Relaxed structures from a DFT study of the aqueous equilibrium [MoO4]²⁻ + C3H6O3 ⇌ [MoO3(C3H4O3)]²⁻ + H2O; ligand, in any protonation state: L-lactate

They can include metastable forms and fragments. Learned potentials proposed many of the starting structures.

A dissolved species (3 C, 4 H, 1 Mo and 6 O atoms, charge -2, singlet), relaxed in B3LYP-D4 in a continuum of water:
14
pbc="F F F"
Mo 0.721 1.79 1.057
O -0.608 0.368 0.798
C -0.427 -0.847 0.105
C -1.355 -0.925 -1.107
C 1.044 -0.99 -0.306
O 1.445 -2.035 -0.858
O 1.768 0.025 -0.039
H -0.654 -1.685 0.791
H -1.248 -1.895 -1.615
H -1.121 -0.121 -1.823
H -2.402 -0.817 -0.783
O -0.442 2.822 1.858
O 1.278 2.732 -0.306
O 2.002 1.58 2.228

A dissolved species with 12 outer waters (3 C, 28 H, 1 Mo and 18 O atoms, charge -2, singlet), relaxed in B3LYP-D4 in a continuum of water:
50
pbc="F F F"
Mo 0.179 -0.071 -1.969
O -1.359 0.06 -0.744
C -1.335 -0.167 0.654
C -2.155 -1.401 1.022
C 0.115 -0.303 1.101
O 0.406 -0.43 2.317
O 0.968 -0.276 0.166
H -1.752 0.721 1.162
H -2.17 -1.539 2.113
H -3.19 -1.274 0.672
H -1.726 -2.3 0.554
O 0.976 -1.618 -2.198
O -0.824 0.114 -3.383
O 1.322 1.244 -2.056
O -1.264 0.748 4.134
H -1.094 0.348 5
H -0.699 0.239 3.501
O 1.116 -3.551 -0.079
H 1.544 -3.167 0.714
H 1.098 -2.827 -0.737
O -4.688 0.009 -5.663
H -5.221 0.642 -6.167
H -4.123 0.569 -5.074
O -3.752 1.206 -1.339
H -4.424 0.523 -1.196
H -2.891 0.76 -1.14
O 2.426 -2.428 2.258
H 3.062 -1.958 1.675
H 1.745 -1.744 2.433
O 3.663 -0.974 0.229
H 2.741 -0.641 0.168
H 4.225 -0.167 0.223
O -0.08 3.206 3.785
H -0.549 2.36 3.997
H 0.137 3.595 4.646
O -3.096 1.52 -4.017
H -3.465 1.483 -3.104
H -2.239 1.045 -3.911
O 5.078 1.436 0.043
H 5.503 1.719 0.866
H 4.228 1.95 0.005
O 2.639 2.649 -0.023
H 2.331 2.362 0.87
H 2.13 2.121 -0.677
O 2.067 1.894 2.577
H 1.666 1.002 2.552
H 1.368 2.443 3.004
O -0.406 -3.726 -3.338
H 0.081 -2.971 -2.934
H -0.313 -4.441 -2.69

A dissolved species with 12 outer waters (3 C, 28 H, 1 Mo and 18 O atoms, charge -2, singlet), relaxed in B3LYP-D4 in a continuum of water:
50
pbc="F F F"
Mo -0.311 0.137 -0.648
O -1.969 0.045 0.361
C -2.106 -0.341 1.713
C -2.826 -1.684 1.825
C -0.714 -0.397 2.342
O -0.567 -0.673 3.558
O 0.243 -0.17 1.542
H -2.682 0.436 2.246
H -2.974 -1.954 2.88
H -3.811 -1.616 1.34
H -2.241 -2.476 1.334
O 0.676 -1.284 -0.897
O -1.16 0.349 -2.172
O 0.697 1.564 -0.522
O 3.442 1.372 -0.817
H 2.465 1.411 -0.704
H 3.585 0.849 -1.642
O -0.248 -0.216 -4.68
H -0.624 0.037 -3.802
H 0.109 0.608 -5.043
O -2.487 2.702 -2.642
H -2.037 1.828 -2.541
H -2.273 2.991 -3.542
O 1.794 -2.101 3.595
H 1.697 -2.822 4.235
H 0.972 -1.562 3.69
O -0.593 -4.849 1.117
H -0.221 -5.737 1.016
H 0.19 -4.245 1.075
O 1.551 -3.139 0.996
H 1.643 -2.728 1.886
H 1.268 -2.418 0.391
O -2.317 3.305 1.676
H -1.827 3.536 0.849
H -2.474 4.154 2.114
O 3.913 -0.077 -3.133
H 3.93 0.521 -3.896
H 3.131 -0.669 -3.288
O 1.748 -1.708 -3.416
H 1.091 -1.216 -3.961
H 1.384 -1.638 -2.504
O -0.913 3.845 -0.641
H -1.501 3.552 -1.375
H -0.253 3.118 -0.581
O 4.209 3.948 -1.36
H 3.915 3.02 -1.174
H 3.444 4.366 -1.783
O -2.621 -0.536 5.373
H -3.428 -0.833 4.928
H -1.919 -0.606 4.681
